Relaxed surfaces of InTlCl2Br4 (C2)

Miller indices refer to the conventional cell with roughly a = 6.8 Å, b = 11.5 Å, c = 6.3 Å, beta = 90.5°. A slab's termination, or an adsorbate's site, needn't be the most stable one. Unless it was free, the lattice is the bulk crystal's, which may come from another functional.

A (001) slab (8 Br, 4 Cl, 2 In and 2 Tl atoms), relaxed in r2SCAN+rVV10:
16
Lattice="6.6439 0 0 -3.2 5.8225 0 0 0 23.8339" pbc="T T F"
Br 2.857 0.907 7.193
Br -0.563 2.83 7.16
Cl 2.912 5 7.309
In 5.041 0.949 8.767
Tl -1.53 4.835 8.767
Cl 0.473 0.885 10.224
Br 3.989 2.881 10.319
Br 0.708 4.922 10.35
Br 2.936 1.1 13.515
Br -0.433 2.993 13.483
Cl 2.992 5.143 13.61
In 5.136 1.109 15.067
Tl -1.435 4.996 15.067
Cl 0.56 1.024 16.525
Br 4.121 3.044 16.641
Br 0.788 5.114 16.674

A (20-1) slab (16 Br, 8 Cl, 4 In and 4 Tl atoms), relaxed in r2SCAN+rVV10:
32
Lattice="9.2058 0 0 2.1014 8.9627 0 0 0 23.7631" pbc="T T F"
Br 7.718 1.541 6.064
Br 3.311 7.033 6.123
Cl 3.215 2.574 6.938
Cl 5.861 4.64 7.419
Tl 5.727 1.986 7.525
In 3.347 5.005 7.515
Br 9.754 4.934 7.677
Br 6.988 8.274 7.757
Br 3.406 5.128 10.112
Cl 9.95 7.972 10.107
Br 5.705 2.054 10.193
Tl 9.814 5.317 10.324
In 7.449 8.305 10.368
Cl 7.21 5.795 10.561
Br 9.48 2.615 10.747
Br 4.795 8.638 10.739
Br 10.104 5.549 13.024
Br 7.793 8.575 13.016
Cl 3.114 2.549 13.202
In 9.822 2.889 13.395
Tl 5.087 8.867 13.439
Br 7.1 3.16 13.57
Cl 0.37 0.378 13.656
Br 4.632 6.1 13.651
Br 9.957 3.331 16.006
Br 5.473 8.838 16.086
Tl 7.162 3.123 16.239
In 4.765 6.13 16.248
Cl 4.547 3.598 16.344
Cl 7.162 5.703 16.825
Br 2.799 6.628 17.64
Br 7.14 1.083 17.699

A (001) slab (12 Br, 6 Cl, 3 In and 3 Tl atoms), relaxed in r2SCAN+rVV10 with the first 8 atoms held:
24
Lattice="6.6439 0 0 -3.2 5.8225 0 0 0 30.1029" pbc="T T F"
Br 2.934 1.1 13.5
Br -0.43 2.991 13.469
Cl 2.998 5.152 13.587
In 5.138 1.109 15.051
Tl -1.436 4.997 15.051
Cl 0.564 1.036 16.516
Br 4.084 3.045 16.603
Br 0.807 5.082 16.634
Br 2.857 0.907 7.193
Br -0.563 2.83 7.16
Cl 2.912 5 7.309
In 5.041 0.949 8.767
Tl -1.53 4.835 8.767
Cl 0.473 0.885 10.224
Br 3.989 2.881 10.319
Br 0.708 4.922 10.35
Br 3.031 1.262 19.784
Br -0.337 3.155 19.752
Cl 3.088 5.305 19.879
In 5.232 1.27 21.336
Tl -1.339 5.158 21.336
Cl 0.656 1.185 22.794
Br 4.216 3.205 22.91
Br 0.884 5.275 22.943
